Relaxed structures from a DFT study of interstitial H in amorphous In-Ga-Zn oxide (In:Ga:Zn = 3:1:2)

They can include metastable forms and reference structures, such as a clean host or a free molecule. Learned potentials proposed many of the starting structures, and made any amorphous part.

A periodic cell (Ga12HIn36O96Zn24, charge +1), relaxed in r2SCAN:
169
Lattice="12.9662 0 0 0 12.9662 0 0 0 12.9662" pbc="T T T"
Zn 4.505 6.985 0.041
Ga 0.725 0.471 0.084
O 6.808 8.639 0.125
Ga 8.928 11.72 0.21
In 10.536 2.023 0.397
O 8.76 3.016 0.556
In 12.095 5.372 0.644
Zn 7.31 1.77 0.72
Zn 3.98 0.063 0.914
O 0.989 4.487 0.866
O 5.934 5.834 0.902
O 12.636 12.243 1.031
Zn 8.685 4.813 1.122
O 4.94 11.171 1.054
O 2.157 0.513 1.207
In 10.902 9.295 1.253
O 7.639 12.856 1.374
Zn 4.846 4.334 1.505
In 0.75 10.544 1.479
O 6.033 2.799 1.744
In 3.528 9.703 1.704
O 11.759 7.299 1.765
O 4.503 7.937 1.825
O 1.549 8.493 1.784
O 9.769 11.201 1.799
In 6.822 7.627 1.92
O 10.572 4.764 1.954
O 9.088 8.414 2.001
O 10.365 1.325 2.448
Ga 1.687 4.227 2.569
O 3.37 5.011 2.639
O 8.131 5.938 2.574
In 6.027 11.889 2.694
O 4.392 0.465 2.836
In 11.407 12.316 2.791
In 10.054 6.785 2.939
Zn 0.451 7.36 2.887
O 12.066 10.191 2.875
O 2.305 10.955 2.928
O 6.885 9.863 2.953
Zn 8.699 0.444 3.078
Zn 10.164 3.228 3.097
In 2.121 0.473 3.247
O 1.484 2.612 3.445
O 0.497 5.451 3.362
In 8.919 10.046 3.538
In 5.565 2.032 3.587
In 3.956 6.753 3.623
O 6.072 7.051 3.873
O 0.004 0.09 4.026
O 6.952 0.449 4.014
In 7.091 5.065 4.145
O 8.529 3.376 4.171
O 9.713 12.033 4.205
Zn 12.83 2.042 4.419
Zn 1.99 9.61 4.391
O 5.441 3.848 4.535
O 10.093 8.566 4.551
O 3.766 8.688 4.642
O 11.456 3.366 4.663
Ga 12.344 5.004 4.732
O 10.716 5.883 4.666
O 0.578 8.234 4.684
In 5.938 9.134 4.707
Zn 11.898 9.425 4.728
O 5.196 11.19 4.663
O 2.59 0.423 5.24
O 3.539 6.151 5.618
O 7.801 10.422 5.554
In 6.722 12.256 5.788
In 9.536 3.941 5.869
O 8.03 5.616 5.912
O 1.656 10.796 5.901
In 3.576 11.698 5.929
O 11.752 10.812 6.076
O 0.246 5.583 6.233
In 10.155 7.112 6.239
In 0.265 12.398 6.165
O 0.117 1.687 6.334
In 4.226 4.333 6.279
In 9.838 11.724 6.272
Ga 0.533 7.389 6.388
O 6.144 8.11 6.56
O 8.322 0.166 6.724
O 4.279 2.303 6.721
In 2.19 1.827 6.778
In 3.992 7.909 6.794
O 11.877 8.083 6.956
O 5.148 12.559 7.122
Ga 7.05 6.515 7.222
Zn 7.802 9.418 7.249
O 10.398 5.199 7.252
O 11.226 0.032 7.434
O 3.803 10.089 7.399
O 5.619 5.214 7.51
O 8.711 7.731 7.508
O 1.909 7.999 7.453
O 9.826 2.6 7.573
O 2.146 3.784 7.558
O 1.669 0.098 7.842
Zn 11.773 1.923 7.754
Zn 1.837 9.993 7.768
O 9.519 10.421 7.917
Zn 0.434 4.703 7.966
Ga 8.656 1.255 8.139
In 11.51 9.742 8.2
In 5.243 1.386 8.321
H 11.228 12.538 8.284
O 7.136 2.232 8.639
O 0.3 10.733 8.63
Ga 10.335 4.261 8.802
O 6.781 10.152 8.794
O 12.073 3.522 8.922
O 4.363 7.598 8.869
In 4.886 11.08 8.891
O 7.138 6.602 9.119
O 0.502 6.225 9.192
Zn 2.648 3.479 9.397
Zn 9.071 7.275 9.405
In 5.245 5.612 9.541
In 2.385 7.106 9.519
O 8.943 0.173 9.609
In 0.828 12.449 9.632
O 5.472 12.835 9.762
O 3.959 2.112 9.878
O 10.449 5.926 9.892
O 11.4 8.505 9.926
In 8.61 10.79 9.876
O 2.928 11.469 9.918
O 11.999 0.89 9.97
O 3.253 5.228 10.044
In 6.187 8.404 10.038
O 9.244 3.57 10.169
Ga 12.081 6.823 10.215
O 10.76 11.231 10.199
Ga 7.556 2.952 10.306
O 8.309 8.724 10.465
Ga 10.492 0.035 10.636
O 1.857 8.763 10.633
Zn 3.451 0.255 10.786
O 6.272 4.2 10.834
In 12.501 2.773 10.936
O 1.432 3.385 10.871
O 4.905 9.927 10.968
Ga 3.031 10.089 11.154
O 5.497 6.883 11.299
O 1.526 0.209 11.412
Zn 11.387 9.822 11.355
Zn 6.49 12.934 11.368
Zn 9.744 4.959 11.502
O 6.999 1.816 11.665
In 4.965 2.629 11.718
O 7.585 11.418 11.816
O 12.691 6.611 11.967
In 2.231 4.78 12.14
Zn 6.812 5.717 12.121
O 4.708 0.582 12.25
O 11.232 3.964 12.192
O 9.932 0.189 12.393
O 2.697 6.752 12.447
Zn 8.565 8.322 12.385
O 8.671 6.171 12.516
O 9.764 9.891 12.525
In 1.152 8.109 12.604
Zn 6.038 10.304 12.607
O 12.493 1.807 12.823
O 3.848 3.769 12.907
O 12.568 9.538 12.865
O 2.447 10.186 12.902

A periodic cell (Ga12HIn36O96Zn24, net moment 1 μB), relaxed in r2SCAN:
169
Lattice="12.9662 0 0 0 12.9662 0 0 0 12.9662" pbc="T T T"
Zn 4.549 7.025 0.045
O 6.834 8.614 0.128
Ga 8.887 11.734 0.25
In 10.554 2.06 0.405
O 8.765 3.058 0.417
Zn 7.33 1.799 0.708
In 12.124 5.412 0.651
Zn 3.878 12.91 0.715
O 1.014 4.512 0.856
O 5.958 5.851 0.914
O 4.932 11.176 1.036
O 12.492 12.193 0.984
O 2.053 0.266 1.144
Zn 8.708 4.803 1.134
In 10.908 9.309 1.271
O 7.615 12.888 1.402
Zn 4.9 4.328 1.482
In 0.756 10.596 1.47
In 3.519 9.708 1.731
O 6.137 2.85 1.81
O 11.783 7.3 1.802
O 4.528 7.962 1.833
O 1.562 8.53 1.79
In 6.865 7.639 1.936
O 9.708 11.21 1.86
O 10.602 4.746 1.956
O 9.11 8.408 2.021
O 10.335 1.352 2.449
Ga 1.736 4.241 2.542
O 3.417 5.018 2.618
O 8.161 5.917 2.591
O 4.357 0.514 2.723
In 6.02 11.917 2.658
In 11.36 12.327 2.787
Zn 0.495 7.377 2.898
O 6.899 9.863 2.921
O 12.063 10.206 2.875
In 10.071 6.782 2.962
O 2.295 10.959 2.977
Zn 8.684 0.478 3.124
Zn 10.239 3.239 3.142
In 2.177 0.465 3.204
O 1.565 2.594 3.374
O 0.559 5.459 3.374
In 5.526 2.042 3.59
In 3.988 6.762 3.616
In 8.914 10.056 3.601
O 0.014 0.124 3.936
O 6.102 7.048 3.871
O 6.928 0.475 4.028
O 8.586 3.366 4.197
In 7.112 5.047 4.156
O 9.705 12.063 4.292
Zn 12.949 2.08 4.42
O 5.447 3.861 4.547
Zn 1.989 9.637 4.465
O 10.084 8.525 4.559
O 3.776 8.711 4.628
O 5.221 11.21 4.58
O 11.548 3.377 4.681
Ga 12.4 5.034 4.75
O 10.75 5.869 4.684
O 0.595 8.253 4.705
In 5.957 9.138 4.701
Zn 11.877 9.385 4.69
O 2.513 0.367 5.288
H 10.675 1.034 5.327
O 7.716 10.341 5.519
O 3.555 6.173 5.605
In 6.799 12.234 5.77
In 9.56 3.927 5.903
O 8.047 5.592 5.931
In 3.636 11.665 5.855
O 1.682 10.84 6.014
O 11.771 10.773 6.003
In 0.242 12.394 5.991
O 0.28 5.637 6.25
O 0.262 1.694 6.322
In 4.209 4.347 6.293
In 10.193 7.092 6.268
Ga 0.569 7.446 6.435
In 10.075 11.952 6.428
O 6.16 8.066 6.546
O 4.323 2.291 6.652
O 8.372 0.185 6.756
In 4.02 7.917 6.796
In 2.266 1.805 6.887
O 11.893 8.088 6.992
O 5.171 12.579 7.022
Ga 7.056 6.504 7.23
Zn 7.893 9.428 7.228
O 10.415 5.176 7.279
O 3.918 10.083 7.332
O 2.232 3.854 7.525
O 5.623 5.199 7.527
O 8.745 7.728 7.518
O 1.949 8.055 7.489
O 11.707 12.89 7.548
O 9.883 2.552 7.595
Zn 11.814 1.871 7.721
O 9.566 10.483 7.904
Zn 0.481 4.721 7.957
Zn 2.002 10.097 7.956
Ga 8.63 1.284 8.191
In 11.559 9.792 8.188
In 5.316 1.395 8.259
O 1.876 0.665 8.582
O 7.169 2.335 8.642
O 0.362 10.708 8.69
Ga 10.386 4.231 8.833
O 6.831 10.098 8.767
O 12.143 3.529 8.895
O 4.395 7.577 8.871
In 4.982 11.108 8.852
O 7.168 6.586 9.126
O 0.527 6.237 9.207
Zn 2.649 3.485 9.378
Zn 9.095 7.277 9.416
In 0.233 12.613 9.426
In 2.416 7.114 9.52
O 5.859 12.817 9.536
O 8.871 0.152 9.624
In 5.269 5.587 9.561
O 4.033 2.157 9.768
O 3.06 11.367 9.756
O 10.482 5.925 9.9
O 11.414 8.541 9.931
In 8.608 10.818 9.864
In 6.209 8.396 10.033
O 11.749 1.105 10.076
O 3.261 5.229 10.081
O 9.248 3.56 10.19
Ga 12.1 6.859 10.219
O 10.794 11.303 10.264
Zn 2.979 0.348 10.377
Ga 7.546 2.939 10.374
O 8.343 8.738 10.47
Ga 10.368 0.082 10.691
O 1.927 8.762 10.652
O 1.524 3.302 10.925
O 6.265 4.184 10.887
In 12.541 2.848 10.975
O 4.961 9.911 10.994
Ga 3.075 10.144 11.13
O 5.524 6.875 11.301
O 1.218 12.9 11.286
Zn 6.339 12.871 11.35
Zn 11.409 9.861 11.376
Zn 9.745 4.962 11.508
O 6.908 1.76 11.692
In 4.877 2.523 11.66
O 7.564 11.432 11.846
O 4.439 0.454 11.959
O 12.717 6.647 11.971
Zn 6.833 5.705 12.137
O 11.269 4.018 12.202
In 2.299 4.776 12.152
Zn 8.593 8.334 12.385
O 9.863 0.226 12.459
O 8.693 6.183 12.528
O 2.727 6.745 12.513
In 1.2 8.137 12.6
O 9.773 9.919 12.557
Zn 6.054 10.273 12.619
O 12.524 1.84 12.871
O 3.868 3.683 12.938
O 12.581 9.527 12.885
O 2.478 10.201 12.894
Ga 0.612 0.362 12.959

A periodic cell (Ga12HIn36O96Zn24, net moment 1 μB), relaxed in HSE06:
169
Lattice="12.9662 0 0 0 12.9662 0 0 0 12.9662" pbc="T T T"
Ga 0.77 0.4 0.067
Zn 4.52 6.996 0.054
O 6.841 8.656 0.121
Ga 8.952 11.688 0.125
In 10.57 1.923 0.324
O 8.84 2.971 0.556
Zn 7.346 1.777 0.708
In 12.119 5.342 0.681
Zn 3.927 0.075 0.83
O 1.003 4.447 0.911
O 5.978 5.889 0.949
O 4.926 11.188 1.003
O 12.675 12.209 1.058
Zn 8.759 4.752 1.187
O 2.137 0.567 1.253
In 10.869 9.265 1.276
O 7.626 12.829 1.288
Zn 4.881 4.387 1.543
In 0.741 10.491 1.479
O 6.075 2.829 1.736
In 3.523 9.736 1.687
O 11.738 7.258 1.826
O 4.509 7.989 1.825
O 1.545 8.481 1.806
O 9.752 11.236 1.773
In 6.849 7.674 1.922
O 10.639 4.697 2.038
O 9.084 8.381 2.058
O 10.423 1.257 2.397
Ga 1.713 4.221 2.615
In 6.036 11.902 2.619
O 3.389 5.029 2.691
O 8.17 5.851 2.661
O 4.407 0.454 2.765
In 11.456 12.288 2.806
Zn 8.754 0.224 2.917
Zn 0.456 7.366 2.925
O 6.9 9.866 2.939
O 12.04 10.165 2.865
O 2.286 10.949 2.927
In 10.058 6.746 3.01
Zn 10.456 3.091 3.118
In 2.135 0.471 3.289
O 0.523 5.455 3.405
In 5.501 2.025 3.531
O 1.519 2.619 3.52
In 3.938 6.819 3.607
In 8.915 10.015 3.579
O 6.069 7.102 3.846
O 7.013 0.531 3.949
O 0.02 0.077 4.081
O 8.695 3.208 4.232
In 6.973 5.18 4.177
O 9.719 11.954 4.2
H 8.289 2.352 4.428
O 5.482 3.821 4.535
O 10.086 8.459 4.55
Zn 1.99 9.673 4.464
O 3.769 8.726 4.627
O 5.236 11.242 4.566
Zn 0.034 2.001 4.667
O 0.591 8.261 4.731
In 5.932 9.184 4.708
Zn 11.868 9.361 4.681
O 11.579 3.332 4.781
Ga 12.395 5.018 4.784
O 10.696 5.795 4.753
O 2.781 0.504 5.248
O 7.74 10.409 5.54
O 3.602 6.184 5.606
In 6.749 12.303 5.708
In 3.662 11.718 5.85
In 9.637 4.022 5.937
O 7.983 5.454 5.936
O 11.618 10.659 6.042
O 1.689 10.941 5.954
In 0.022 12.267 6.187
In 4.224 4.354 6.301
O 0.263 5.65 6.275
In 10.255 7.154 6.307
In 9.835 11.802 6.317
O 0.372 1.489 6.549
Ga 0.552 7.46 6.465
O 6.167 8.061 6.516
O 8.304 0.267 6.641
O 4.407 2.34 6.713
In 4.024 7.923 6.791
In 2.382 1.772 6.91
O 11.911 8.12 7.072
O 5.223 12.573 7.093
O 11.234 0.073 7.156
Ga 7.048 6.479 7.226
Zn 7.787 9.396 7.236
O 3.948 10.087 7.228
O 10.408 5.273 7.346
O 2.252 3.821 7.536
O 5.603 5.22 7.549
O 8.691 7.677 7.463
O 1.939 8.096 7.496
O 9.859 2.66 7.588
Zn 11.797 1.761 7.84
Zn 1.968 10.112 7.875
O 9.468 10.413 7.906
Zn 0.514 4.683 7.969
Ga 8.716 1.273 8.095
In 11.511 9.887 8.227
In 5.315 1.409 8.311
O 0.271 11.098 8.3
O 2.333 0.779 8.747
O 7.207 2.21 8.674
Ga 10.399 4.25 8.842
O 6.753 10.133 8.801
In 4.861 11.06 8.837
O 12.126 3.501 8.913
O 4.379 7.604 8.864
O 7.13 6.596 9.12
O 0.535 6.2 9.205
Zn 2.723 3.488 9.404
Zn 9.044 7.225 9.377
O 8.992 0.138 9.52
In 2.406 7.098 9.494
In 5.269 5.575 9.59
O 2.776 11.088 9.601
In 0.867 12.552 9.604
In 8.594 10.776 9.846
O 5.273 12.833 9.757
O 12.053 0.905 9.918
O 4.289 2.435 9.867
O 10.482 5.959 9.935
O 11.578 8.567 9.905
In 6.166 8.4 10.021
O 3.267 5.272 10.093
O 9.304 3.567 10.201
Ga 12.127 6.849 10.218
O 10.774 11.154 10.177
Ga 7.611 2.946 10.327
O 8.319 8.704 10.434
Zn 3.402 0.545 10.53
Ga 10.551 12.947 10.496
O 1.836 8.645 10.702
In 12.56 2.792 10.922
O 1.519 3.323 10.908
O 6.405 4.249 10.9
O 4.866 9.928 10.955
Ga 2.98 10.043 11.111
O 5.524 6.891 11.313
Zn 6.367 12.929 11.346
Zn 11.398 9.79 11.387
Zn 9.807 4.954 11.532
O 1.627 12.915 11.464
O 7.031 1.781 11.657
O 7.566 11.432 11.745
In 5.064 2.699 11.787
O 12.681 6.587 11.996
O 4.613 0.666 12.17
O 11.296 3.936 12.219
In 2.261 4.751 12.178
Zn 6.864 5.758 12.167
O 9.979 0.128 12.28
Zn 8.567 8.293 12.344
O 9.76 9.861 12.538
O 8.736 6.144 12.587
O 2.692 6.691 12.599
In 1.156 8.053 12.646
Zn 6.024 10.292 12.565
O 12.517 1.703 12.72
O 3.91 3.821 12.942
O 12.544 9.473 12.917
O 2.432 10.145 12.882

A periodic cell (Ga12HIn36O96Zn24, charge -1), relaxed in r2SCAN:
169
Lattice="12.9662 0 0 0 12.9662 0 0 0 12.9662" pbc="T T T"
Ga 0.681 0.456 0.085
Zn 4.523 7.034 0.057
O 6.721 8.632 0.084
Ga 8.882 11.79 0.237
In 10.543 2.02 0.445
O 8.78 3.021 0.646
In 12.15 5.441 0.609
Zn 7.353 1.75 0.8
O 0.999 4.452 0.843
Zn 3.979 0.052 0.923
O 5.942 5.842 0.892
Zn 8.671 4.871 1.064
O 4.928 11.184 1.095
O 12.603 12.293 1.128
O 2.137 0.483 1.2
In 10.889 9.416 1.213
O 7.497 12.806 1.211
Zn 4.898 4.321 1.501
O 9.136 8.281 1.52
In 0.736 10.584 1.516
O 11.845 7.363 1.701
In 3.523 9.727 1.726
O 6.055 2.79 1.787
O 4.514 7.964 1.839
O 1.575 8.564 1.837
O 10.575 4.879 1.865
In 6.841 7.634 1.896
O 9.721 11.205 1.852
O 10.373 1.378 2.514
Ga 1.728 4.201 2.542
O 3.419 4.976 2.634
O 8.153 5.972 2.575
In 6.142 11.946 2.653
O 4.424 0.479 2.84
In 10.079 6.863 2.821
Zn 0.469 7.368 2.878
O 6.972 9.848 2.923
O 12.04 10.242 2.89
O 2.3 11.005 2.947
In 11.358 12.39 2.881
Zn 10.203 3.369 2.99
In 2.099 0.48 3.267
O 0.596 5.469 3.314
O 1.511 2.597 3.44
In 5.566 2.048 3.632
In 3.994 6.738 3.604
In 8.919 10.224 3.635
Zn 8.946 0.998 3.949
O 6.096 7.07 3.852
O 7.024 0.51 4.094
O 8.574 3.405 4.14
O 12.959 0.127 4.187
In 7.186 5.087 4.194
O 9.962 8.553 4.305
Zn 1.971 9.56 4.35
O 9.743 12.082 4.368
O 11.536 3.42 4.485
O 10.933 6.086 4.531
Zn 12.918 2.065 4.621
O 5.521 3.863 4.589
O 3.781 8.696 4.609
O 5.257 11.201 4.587
Ga 12.416 5.035 4.671
O 0.536 8.231 4.685
In 5.987 9.126 4.688
Zn 11.784 9.294 4.652
O 2.598 0.449 5.273
H 9.85 1.485 5.314
O 3.612 6.138 5.592
O 7.755 10.371 5.577
O 1.726 10.77 5.845
In 3.618 11.685 5.827
In 6.748 12.222 5.812
In 9.801 3.286 5.862
O 8.059 5.842 5.882
O 11.658 10.583 6.074
O 0.344 5.548 6.169
In 10.03 6.831 6.207
In 4.255 4.314 6.312
In 0.237 12.18 6.258
Ga 0.479 7.354 6.387
O 0.22 2.459 6.52
In 10.013 11.875 6.478
O 6.137 8.13 6.563
O 4.334 2.251 6.715
In 2.202 1.849 6.834
In 4.001 7.902 6.75
O 8.281 0.042 6.928
O 11.766 7.88 6.946
O 10.318 4.882 7.081
O 5.126 12.526 7.087
O 11.557 0.052 7.222
Ga 7.034 6.571 7.227
Zn 7.91 9.441 7.277
O 1.906 7.978 7.388
O 3.861 10.078 7.352
O 5.677 5.19 7.52
O 2.382 3.879 7.595
O 8.819 7.778 7.55
Zn 1.943 9.959 7.731
O 9.897 2.397 7.844
Zn 0.472 4.522 7.797
O 1.441 0.209 7.895
Zn 11.92 1.802 7.931
In 11.529 9.617 8.107
O 9.578 10.489 8.124
Ga 8.651 1.124 8.344
In 5.278 1.335 8.323
O 0.345 10.653 8.389
O 7.169 2.184 8.721
Ga 10.336 4.173 8.774
O 4.329 7.56 8.833
O 6.766 10.068 8.788
In 4.899 11.086 8.885
O 12.116 3.629 8.983
O 0.502 6.19 9.072
O 7.129 6.653 9.119
Zn 2.669 3.489 9.44
In 2.344 7.087 9.44
Zn 9.081 7.319 9.442
In 5.218 5.624 9.518
In 0.448 12.37 9.593
O 5.787 12.769 9.646
O 9.034 12.923 9.732
O 10.456 5.925 9.777
O 3.928 2.007 9.856
O 11.424 8.51 9.926
In 8.45 10.797 9.947
O 2.968 11.481 9.868
O 11.903 1.132 9.957
O 3.238 5.249 10.122
Ga 12.107 6.796 10.125
In 6.181 8.394 10.086
O 9.206 3.611 10.197
Ga 7.532 2.975 10.365
O 11.585 11.495 10.354
O 1.889 8.735 10.624
O 8.313 8.722 10.559
Ga 10.616 0.032 10.708
Zn 3.187 0.278 10.771
O 6.193 4.184 10.809
In 12.528 2.885 10.971
O 1.527 3.294 10.955
O 4.897 9.922 10.96
Ga 3.021 10.113 11.123
O 5.445 6.864 11.287
Zn 11.471 9.867 11.317
O 1.343 0.06 11.377
Zn 6.402 12.936 11.435
Zn 9.783 5.006 11.451
O 6.953 1.83 11.723
In 4.914 2.573 11.699
O 7.512 11.408 11.825
O 12.754 6.617 11.882
Zn 6.776 5.704 12.088
O 4.571 0.515 12.162
O 11.248 4.031 12.204
In 2.28 4.799 12.16
O 9.922 0.23 12.422
O 8.619 6.109 12.443
O 9.807 10.153 12.399
Zn 8.585 8.445 12.5
O 2.686 6.753 12.612
In 1.171 8.141 12.611
Zn 5.986 10.327 12.628
O 12.486 1.829 12.831
O 3.867 3.731 12.93
O 12.591 9.563 12.892
O 2.455 10.176 12.885

A periodic cell (Ga12HIn36O96Zn24, charge -1), relaxed in HSE06:
169
Lattice="12.9662 0 0 0 12.9662 0 0 0 12.9662" pbc="T T T"
Ga 0.703 0.45 0.086
Zn 4.505 7.03 0.054
O 6.714 8.636 0.11
Ga 8.885 11.789 0.241
In 10.574 1.963 0.475
In 12.14 5.441 0.608
Zn 7.364 1.751 0.805
O 8.846 2.973 0.806
Zn 3.988 0.059 0.937
O 0.994 4.48 0.856
O 5.92 5.843 0.885
Zn 8.699 4.864 1.062
O 4.923 11.179 1.103
O 12.638 12.286 1.136
O 2.147 0.499 1.219
In 10.886 9.408 1.219
O 7.496 12.793 1.214
Zn 4.879 4.317 1.496
O 9.145 8.263 1.492
In 0.736 10.561 1.513
O 11.834 7.358 1.705
In 3.514 9.719 1.706
O 6.05 2.792 1.778
O 4.495 7.964 1.845
O 1.565 8.55 1.806
O 10.586 4.895 1.88
In 6.827 7.604 1.888
O 9.728 11.198 1.853
O 10.425 1.338 2.537
Ga 1.72 4.22 2.554
O 3.416 4.983 2.65
O 8.147 5.966 2.579
In 6.135 11.941 2.655
O 4.456 0.488 2.848
In 10.07 6.867 2.818
Zn 0.456 7.378 2.876
O 6.972 9.873 2.938
O 12.047 10.239 2.877
O 2.301 10.973 2.928
In 11.39 12.363 2.888
Zn 10.164 3.359 2.972
In 2.1 0.51 3.275
O 0.598 5.48 3.337
O 1.498 2.606 3.429
In 5.612 2.046 3.619
In 4.008 6.737 3.612
In 8.911 10.234 3.63
O 6.098 7.082 3.839
Zn 8.977 0.946 3.946
O 7.04 0.497 4.095
O 0.013 0.119 4.192
O 8.572 3.414 4.165
In 7.198 5.086 4.205
O 9.961 8.577 4.26
Zn 1.981 9.57 4.361
O 9.771 12.053 4.376
O 11.519 3.432 4.476
O 10.923 6.119 4.538
Zn 12.902 2.071 4.603
O 5.547 3.843 4.598
O 3.784 8.682 4.622
O 5.255 11.204 4.598
Ga 12.391 5.048 4.666
O 0.535 8.245 4.685
In 5.981 9.133 4.681
Zn 11.771 9.296 4.651
O 2.639 0.475 5.261
H 9.864 1.464 5.325
O 3.644 6.127 5.596
O 7.748 10.372 5.577
O 1.742 10.808 5.841
In 3.632 11.709 5.834
In 6.756 12.216 5.808
In 9.812 3.258 5.853
O 8.038 5.879 5.876
O 11.669 10.581 6.083
O 0.307 5.558 6.173
In 10.023 6.808 6.229
In 4.272 4.308 6.317
In 0.231 12.182 6.264
Ga 0.465 7.361 6.378
O 0.215 2.433 6.502
In 10.024 11.86 6.483
O 6.119 8.14 6.551
In 3.992 7.906 6.743
In 2.189 1.852 6.826
O 4.316 2.265 6.752
O 8.293 0.016 6.926
O 11.754 7.887 6.938
O 10.277 4.862 7.071
O 5.148 12.536 7.085
O 11.553 0.044 7.212
Ga 7.01 6.586 7.219
Zn 7.912 9.445 7.276
O 3.861 10.096 7.35
O 1.899 7.982 7.372
O 5.674 5.192 7.53
O 8.819 7.781 7.545
O 2.363 3.864 7.598
Zn 1.938 9.966 7.71
O 9.892 2.384 7.835
Zn 0.473 4.54 7.806
O 1.431 0.215 7.891
Zn 11.922 1.794 7.926
In 11.539 9.614 8.105
O 9.592 10.485 8.136
Ga 8.659 1.106 8.335
In 5.266 1.333 8.329
O 0.343 10.658 8.395
O 7.165 2.144 8.723
Ga 10.33 4.164 8.761
O 4.312 7.563 8.817
O 6.765 10.079 8.793
In 4.895 11.083 8.882
O 12.105 3.632 8.98
O 0.497 6.21 9.079
O 7.107 6.681 9.105
Zn 2.676 3.498 9.449
In 2.338 7.088 9.43
Zn 9.066 7.326 9.436
In 5.207 5.643 9.514
In 0.465 12.372 9.599
O 5.721 12.774 9.666
O 9.045 12.906 9.726
O 10.452 5.932 9.767
O 3.933 2.019 9.867
O 11.431 8.521 9.921
In 8.444 10.793 9.943
O 2.976 11.467 9.875
O 11.906 1.137 9.957
O 3.237 5.266 10.111
Ga 12.099 6.806 10.127
In 6.176 8.4 10.078
O 9.187 3.616 10.168
Ga 7.517 2.986 10.336
O 11.623 11.514 10.382
O 1.896 8.716 10.63
O 8.3 8.729 10.562
Ga 10.624 0.03 10.703
Zn 3.222 0.263 10.778
O 6.176 4.184 10.778
O 1.494 3.343 10.944
In 12.517 2.884 10.971
O 4.899 9.911 10.955
Ga 3.025 10.095 11.118
O 5.443 6.878 11.276
Zn 11.479 9.876 11.321
O 1.364 0.07 11.374
Zn 9.799 4.99 11.426
Zn 6.418 12.96 11.428
O 6.967 1.862 11.726
In 4.92 2.58 11.693
O 7.513 11.414 11.817
O 12.724 6.628 11.889
Zn 6.754 5.705 12.08
O 4.588 0.539 12.181
O 11.25 4.019 12.209
In 2.272 4.796 12.167
O 9.922 0.227 12.414
O 8.601 6.033 12.435
O 9.809 10.163 12.403
Zn 8.569 8.494 12.509
O 2.669 6.744 12.6
In 1.161 8.131 12.606
Zn 5.985 10.331 12.629
O 12.493 1.809 12.819
O 3.868 3.737 12.906
O 12.583 9.55 12.901
O 2.458 10.167 12.875
